Relaxed point defects in Ga2AlSb3 (I-4m2)

Each is one defect in a periodic cell, named by the atoms that it adds and removes. Nearby atoms may have rearranged, and its site needn't be the most stable one. Unless it was free, the lattice is the bulk crystal's, which may come from another functional.

Sb in place of one Al atom (Al24Ga50Sb76, charge +2), relaxed in r2SCAN:
150
Lattice="-10.8677 -10.8677 -9.2212 -10.8677 10.8677 -9.2212 10.8677 -10.8677 -9.2212" pbc="T T T"
Ga -13.032 -8.617 -24.531
Ga -8.704 -8.618 -24.531
Sb -6.507 -13.04 -23.043
Sb -10.867 -8.689 -23.017
Sb -6.506 -8.696 -23.044
Ga -6.521 -10.867 -21.517
Ga -15.208 -6.509 -21.523
Ga -10.867 -6.495 -21.508
Ga -6.526 -6.51 -21.523
Sb -4.348 -15.206 -19.993
Sb -8.687 -10.867 -19.982
Sb -4.346 -10.868 -19.992
Sb -13.042 -6.518 -19.985
Sb -8.691 -6.519 -19.985
Sb -4.349 -6.53 -19.993
Sb -17.372 -2.189 -19.989
Sb -13.04 -2.173 -19.984
Sb -8.696 -2.173 -19.984
Sb -4.364 -2.189 -19.989
Al -4.361 -17.372 -18.444
Al -0.001 -17.333 -18.396
Al -4.348 -13.036 -18.441
Al 0 -13.036 -18.437
Al -8.692 -8.691 -18.441
Al -4.348 -8.699 -18.442
Al 0 -8.702 -18.437
Al -4.36 -4.364 -18.443
Al 0.001 -4.405 -18.397
Al -13.041 -4.346 -18.441
Al -8.694 -4.346 -18.441
Sb -2.188 -17.365 -16.894
Sb -6.52 -13.041 -16.898
Sb -2.175 -13.035 -16.896
Sb -10.868 -8.688 -16.9
Sb -6.52 -8.695 -16.897
Sb -2.175 -8.701 -16.896
Sb -15.211 -4.351 -16.891
Sb -6.524 -4.351 -16.891
Sb -2.186 -4.372 -16.895
Sb -10.867 -4.342 -16.896
Sb -15.213 -0.001 -16.882
Sb -10.867 -0.001 -16.891
Sb -6.521 -0.001 -16.882
Sb -19.428 0 -16.776
Sb -2.304 0 -16.779
Ga -6.512 -15.21 -15.365
Ga -6.498 -10.868 -15.373
Ga -2.17 -10.868 -15.358
Ga 2.167 -10.868 -15.358
Ga -10.869 -6.516 -15.37
Ga -6.512 -6.527 -15.364
Ga -15.211 -2.181 -15.36
Ga -10.868 -2.173 -15.359
Ga -6.525 -2.181 -15.36
Ga -15.211 2.179 -15.36
Ga -10.868 2.171 -15.36
Ga -6.525 2.18 -15.36
Ga -2.171 -15.191 -15.347
Ga 2.169 -15.191 -15.347
Ga -2.171 -6.544 -15.348
Ga 2.17 -6.544 -15.347
Ga -2.163 -2.25 -15.311
Ga 2.164 -2.25 -15.31
Sb -8.689 -10.868 -13.869
Sb -4.347 -15.211 -13.832
Sb -0.001 -15.203 -13.825
Sb 4.346 -15.212 -13.832
Sb -4.343 -10.868 -13.831
Sb -0.001 -10.868 -13.83
Sb 4.341 -10.868 -13.832
Sb -13.041 -6.504 -13.841
Sb -8.697 -6.504 -13.842
Sb -4.347 -6.524 -13.832
Sb -0.001 -6.532 -13.825
Sb 4.346 -6.524 -13.831
Sb -13.04 -2.169 -13.832
Sb -8.696 -2.169 -13.832
Sb -4.36 -2.173 -13.823
Sb 0.001 -2.178 -13.796
Sb -13.04 2.168 -13.833
Sb -8.696 2.168 -13.833
Sb -4.361 2.173 -13.823
Ga -8.622 -13.036 -12.356
Ga -8.623 -8.7 -12.355
Ga -4.33 -13.038 -12.309
Ga 0 -13.031 -12.297
Ga 4.329 -13.038 -12.31
Ga -4.33 -8.697 -12.309
Ga 0 -8.703 -12.297
Ga 4.33 -8.697 -12.31
Ga -4.342 -4.357 -12.301
Ga 0.001 -4.372 -12.287
Ga 4.342 -4.358 -12.301
Ga -13.047 -4.337 -12.304
Ga -8.688 -4.338 -12.304
Ga -13.041 0 -12.302
Ga -8.693 0 -12.302
Ga -4.344 0 -12.297
Ga 0.001 0 -12.274
Ga -13.047 4.336 -12.303
Ga -8.687 4.337 -12.305
Sb -10.869 -8.559 -10.885
Sb -10.868 8.556 -10.887
Sb -6.504 -8.68 -10.767
Sb -2.172 -8.695 -10.763
Sb 2.172 -8.695 -10.764
Sb 6.504 -8.68 -10.767
Sb -10.867 -4.341 -10.781
Sb -6.518 -4.339 -10.772
Sb -2.175 -4.349 -10.764
Sb 2.176 -4.349 -10.764
Sb -10.867 -0.001 -10.771
Sb -6.519 0 -10.772
Sb -2.178 0 -10.761
Sb -10.866 4.337 -10.781
Sb -6.518 4.338 -10.773
Al -6.473 -10.868 -9.266
Al 6.474 -10.868 -9.266
Al -2.171 -10.868 -9.221
Al 2.172 -10.867 -9.222
Al -6.509 -6.504 -9.222
Al -2.174 -6.522 -9.221
Al 2.172 -6.522 -9.221
Al -6.52 -2.169 -9.221
Al -2.175 -2.176 -9.221
Al 2.175 -2.176 -9.22
Al -6.52 2.169 -9.222
Al -2.175 2.177 -9.22
Al -6.507 6.503 -9.222
Sb -8.681 -6.497 -7.672
Sb -4.344 -6.519 -7.671
Sb -0.001 -6.527 -7.675
Sb 4.342 -6.519 -7.671
Sb -8.693 -2.168 -7.675
Sb -4.347 -2.174 -7.677
Sb 0 -2.182 -7.68
Sb -8.693 2.167 -7.675
Sb -4.348 2.172 -7.677
Sb -8.68 6.497 -7.672
Ga -0.002 -4.353 -6.15
Ga -4.371 -0.001 -6.153
Ga -0.001 -0.001 -6.168
Ga -4.358 -4.342 -6.144
Ga -4.358 4.34 -6.143
Sb -2.173 -4.366 -4.621
Sb 2.171 -4.365 -4.622
Sb -2.18 -0.001 -4.648
Ga -2.247 -2.168 -3.135
Ga -2.247 2.167 -3.135
Sb 0.002 -0.002 -0.005

Sb in place of one Ga atom (Al25Ga49Sb76, charge +2), relaxed in r2SCAN:
150
Lattice="-10.8677 -10.8677 -9.2212 -10.8677 10.8677 -9.2212 10.8677 -10.8677 -9.2212" pbc="T T T"
Ga -8.62 -13.042 -24.628
Ga -8.622 -8.696 -24.628
Sb -10.868 -8.538 -23.164
Sb -6.499 -13.063 -23.052
Sb -6.499 -8.674 -23.053
Ga -6.448 -10.868 -21.581
Ga -15.23 -6.5 -21.522
Ga -6.505 -6.502 -21.523
Ga -10.867 -6.444 -21.476
Sb -4.339 -15.216 -19.985
Sb -4.331 -10.869 -19.981
Sb -13.054 -6.501 -19.988
Sb -8.68 -6.504 -19.988
Sb -4.34 -6.521 -19.986
Sb -17.386 -2.174 -19.99
Sb -13.042 -2.169 -19.986
Sb -8.691 -2.171 -19.986
Sb -4.346 -2.175 -19.991
Sb -8.538 -10.868 -19.89
Al -4.346 -13.047 -18.441
Al 0 -13.043 -18.44
Al -4.346 -8.689 -18.442
Al -13.033 -8.627 -18.395
Al -8.701 -8.629 -18.395
Al -17.379 -4.343 -18.445
Al -13.039 -4.328 -18.43
Al -8.696 -4.331 -18.43
Al -4.354 -4.344 -18.445
Al -13.039 0.001 -18.439
Al -8.696 0 -18.44
Sb -2.172 -17.372 -16.899
Sb -6.511 -13.038 -16.883
Sb -2.174 -13.036 -16.893
Sb -10.867 -8.692 -16.863
Sb -6.511 -8.698 -16.883
Sb -2.174 -8.703 -16.894
Sb -2.171 -4.367 -16.9
Sb -15.213 -4.347 -16.891
Sb -10.867 -4.34 -16.887
Sb -6.52 -4.348 -16.892
Sb -19.559 -0.001 -16.918
Sb -15.212 0 -16.892
Sb -10.866 0 -16.894
Sb -6.522 -0.001 -16.894
Sb -2.174 -0.002 -16.919
Ga -2.183 -15.204 -15.356
Ga 2.18 -15.203 -15.356
Ga -2.174 -10.869 -15.352
Ga 2.173 -10.869 -15.353
Ga -15.209 -6.512 -15.353
Ga -6.527 -6.512 -15.353
Ga -2.181 -6.535 -15.357
Ga 2.182 -6.534 -15.357
Ga -15.194 -2.171 -15.367
Ga -10.867 -2.165 -15.357
Ga -6.541 -2.172 -15.368
Ga -2.246 -2.174 -15.407
Ga -15.194 2.172 -15.367
Ga -10.868 2.165 -15.357
Ga -6.542 2.171 -15.367
Ga -2.248 2.17 -15.407
Ga -6.522 -10.868 -15.345
Ga -10.868 -6.5 -15.344
Sb 0.001 -2.333 -13.945
Sb -4.35 -15.203 -13.831
Sb -0.001 -15.19 -13.841
Sb 4.349 -15.204 -13.831
Sb -8.69 -10.867 -13.822
Sb -4.345 -10.867 -13.827
Sb 0 -10.87 -13.829
Sb 4.345 -10.868 -13.827
Sb -13.041 -6.517 -13.826
Sb -8.694 -6.517 -13.827
Sb -4.349 -6.531 -13.832
Sb 0.001 -6.548 -13.842
Sb 4.35 -6.532 -13.831
Sb -13.036 -2.173 -13.829
Sb -8.697 -2.172 -13.829
Sb -4.368 -2.194 -13.832
Sb -13.037 2.173 -13.828
Sb -8.699 2.174 -13.829
Sb -4.369 2.195 -13.831
Ga -4.419 0 -12.36
Ga -4.344 -13.035 -12.298
Ga 0.001 -13.029 -12.289
Ga 4.346 -13.036 -12.298
Ga -13.043 -8.689 -12.302
Ga -8.69 -8.689 -12.302
Ga -4.344 -8.698 -12.298
Ga 0.001 -8.709 -12.291
Ga 4.346 -8.7 -12.298
Ga -4.36 -4.366 -12.302
Ga 0.003 -4.426 -12.256
Ga 4.364 -4.368 -12.301
Ga -13.037 -4.343 -12.304
Ga -8.695 -4.342 -12.304
Ga -13.029 0 -12.308
Ga -8.704 0.001 -12.309
Sb 0.001 -0.001 -12.311
Ga -13.038 4.344 -12.304
Ga -8.697 4.344 -12.303
Sb -10.867 -8.691 -10.774
Sb -6.519 -8.694 -10.769
Sb -2.174 -8.698 -10.765
Sb 2.176 -8.698 -10.766
Sb 6.521 -8.694 -10.769
Sb -2.185 -4.364 -10.768
Sb 2.19 -4.365 -10.767
Sb -10.866 -4.346 -10.768
Sb -6.525 -4.348 -10.765
Sb -10.866 0 -10.761
Sb -6.535 0 -10.758
Sb -10.867 4.345 -10.767
Sb -6.527 4.348 -10.764
Sb -10.866 8.69 -10.774
Sb -2.326 0.002 -10.67
Al -6.504 -10.867 -9.231
Al 6.505 -10.868 -9.232
Al -10.868 -6.522 -9.229
Al -6.512 -6.524 -9.223
Al -2.171 -6.536 -9.21
Al 2.172 -6.538 -9.209
Al 6.513 -6.524 -9.223
Al -6.521 -2.179 -9.219
Al -2.165 -2.237 -9.175
Al 2.166 -2.239 -9.175
Al -10.867 2.174 -9.219
Al -6.52 2.18 -9.22
Al -10.867 6.522 -9.23
Sb -8.695 -6.503 -7.679
Sb -4.346 -6.521 -7.671
Sb 0 -6.528 -7.667
Sb 4.348 -6.522 -7.67
Sb -8.693 -2.168 -7.672
Sb -4.355 -2.17 -7.662
Sb -8.692 2.166 -7.673
Sb -4.355 2.17 -7.662
Sb -8.695 6.501 -7.68
Sb 0.001 -2.176 -7.642
Ga -4.341 -4.356 -6.132
Ga 0 -4.369 -6.123
Ga 4.34 -4.356 -6.133
Ga -4.346 0 -6.123
Ga 0 0 -6.11
Sb -2.173 -4.35 -4.606
Sb 2.173 -4.35 -4.605
Sb -2.177 0 -4.601
Ga -2.175 -2.178 -3.082
Ga 2.178 -2.177 -3.081
Al 0.001 0 -0.022

Ga in place of one Sb atom (Al25Ga51Sb74, charge -2), relaxed in r2SCAN:
150
Lattice="-10.8677 -10.8677 -9.2212 -10.8677 10.8677 -9.2212 10.8677 -10.8677 -9.2212" pbc="T T T"
Ga -12.866 -8.697 -24.443
Ga -8.873 -8.695 -24.445
Sb -6.534 -13.018 -23.051
Ga -10.868 -8.697 -23.068
Sb -6.558 -8.694 -23.079
Ga -10.868 -10.674 -21.653
Ga -10.868 -6.721 -21.652
Ga -6.529 -15.191 -21.528
Ga -6.539 -10.837 -21.512
Ga -6.535 -6.55 -21.513
Sb -4.355 -15.213 -19.99
Sb -8.729 -10.868 -20.007
Sb -4.353 -10.87 -19.983
Sb -13.007 -6.522 -20.007
Sb -8.727 -6.522 -20.008
Sb -4.352 -6.518 -19.983
Sb -17.377 -2.175 -19.991
Sb -13.031 -2.182 -19.985
Sb -8.703 -2.182 -19.985
Sb -4.357 -2.175 -19.992
Al -8.686 -13.017 -18.452
Al -8.686 -8.694 -18.469
Al -13.05 -4.373 -18.452
Al -8.686 -4.373 -18.452
Al -4.326 -17.381 -18.429
Al 0 -17.391 -18.402
Al -4.34 -13.042 -18.435
Al 0 -13.045 -18.433
Al -4.344 -8.694 -18.435
Al 0 -8.692 -18.434
Al -4.341 -4.345 -18.434
Al 0 -4.341 -18.431
Al -17.409 -0.007 -18.43
Al -13.047 -0.008 -18.441
Al -8.689 -0.008 -18.441
Al -4.327 -0.008 -18.429
Al 0 0.002 -18.402
Sb -2.179 -17.429 -16.868
Sb -2.171 -13.06 -16.883
Sb -6.518 -13.048 -16.89
Sb -10.867 -8.693 -16.91
Sb -6.527 -8.696 -16.894
Sb -2.172 -8.695 -16.885
Sb -15.217 -4.342 -16.889
Sb -10.868 -4.348 -16.907
Sb -6.519 -4.342 -16.889
Sb -2.172 -4.333 -16.883
Sb -19.555 0.039 -16.869
Sb -15.219 0.009 -16.894
Sb -10.868 -0.003 -16.898
Sb -6.517 0.008 -16.895
Sb -2.179 0.038 -16.869
Ga -6.504 -15.222 -15.353
Ga -2.145 -15.245 -15.356
Ga 2.144 -15.245 -15.358
Ga -10.868 -10.862 -15.371
Ga -6.514 -10.87 -15.358
Ga -2.168 -10.879 -15.362
Ga 2.167 -10.877 -15.361
Ga -10.868 -6.525 -15.371
Ga -6.516 -6.521 -15.359
Ga -2.169 -6.513 -15.36
Ga 2.168 -6.511 -15.36
Ga -15.23 -2.167 -15.355
Ga -10.869 -2.18 -15.361
Ga -6.507 -2.168 -15.354
Ga -2.147 -2.147 -15.357
Ga 2.146 -2.145 -15.357
Ga -10.869 2.171 -15.357
Ga -15.234 2.173 -15.338
Ga -6.504 2.172 -15.338
Sb -4.313 2.172 -13.857
Sb 0 -15.261 -13.797
Sb -4.333 -15.239 -13.829
Sb 4.333 -15.238 -13.83
Sb -8.695 -10.865 -13.831
Sb -4.339 -10.88 -13.828
Sb 0 -10.875 -13.826
Sb 4.339 -10.879 -13.828
Sb -13.041 -6.523 -13.831
Sb -8.695 -6.523 -13.831
Sb -4.341 -6.51 -13.828
Sb 0 -6.517 -13.824
Sb 4.34 -6.509 -13.828
Sb -13.047 -2.172 -13.831
Sb -8.691 -2.173 -13.831
Sb -4.335 -2.15 -13.831
Sb 0 -2.132 -13.8
Sb -13.042 2.173 -13.833
Sb -8.696 2.172 -13.833
Ga -4.336 -13.065 -12.307
Ga 0.001 -13.069 -12.322
Ga 4.337 -13.064 -12.308
Ga -13.04 -8.693 -12.288
Ga -8.695 -8.694 -12.288
Ga -4.344 -8.695 -12.308
Ga 0 -8.697 -12.306
Ga 4.346 -8.694 -12.307
Ga -13.039 -4.346 -12.295
Ga -8.697 -4.347 -12.295
Ga -4.338 -4.324 -12.308
Ga 0.001 -4.321 -12.322
Ga -13.045 0.002 -12.294
Ga -8.692 0.001 -12.295
Ga -4.331 0.029 -12.29
Ga -13.044 4.344 -12.294
Ga -8.69 4.344 -12.294
Ga -4.33 4.317 -12.292
Sb -6.509 -8.694 -10.759
Sb -2.172 -8.695 -10.763
Sb 2.173 -8.695 -10.763
Sb 6.511 -8.695 -10.757
Sb -10.868 -4.358 -10.753
Sb -6.511 -4.346 -10.771
Sb -2.164 -4.34 -10.764
Sb 2.166 -4.34 -10.763
Sb -10.868 -0.001 -10.76
Sb -6.516 -0.002 -10.761
Sb -2.139 0 -10.786
Sb -6.514 4.35 -10.762
Sb -10.867 4.352 -10.76
Sb -10.867 8.704 -10.755
Sb -10.867 -8.695 -10.749
Al -6.541 -6.513 -9.209
Al -2.178 -6.513 -9.219
Al 2.18 -6.514 -9.219
Al -6.528 -2.175 -9.214
Al -2.181 -2.149 -9.231
Al -6.524 2.174 -9.214
Al -2.182 2.173 -9.248
Al -6.527 6.522 -9.214
Sb -4.351 -6.53 -7.673
Sb 0.001 -6.521 -7.674
Sb 4.352 -6.53 -7.672
Sb -8.696 -2.191 -7.662
Sb -4.349 -2.18 -7.669
Sb 0 -2.176 -7.683
Sb -8.695 2.174 -7.664
Sb -4.34 2.172 -7.673
Sb -8.695 6.536 -7.662
Sb -8.688 -6.562 -7.648
Ga -4.363 -4.354 -6.133
Ga 0 -4.343 -6.137
Ga -4.354 -0.002 -6.137
Ga -4.353 4.346 -6.138
Sb -2.179 -4.349 -4.609
Sb 2.18 -4.349 -4.609
Sb -2.174 0.003 -4.61
Ga -2.172 -2.173 -3.073
Ga 2.173 -2.174 -3.073
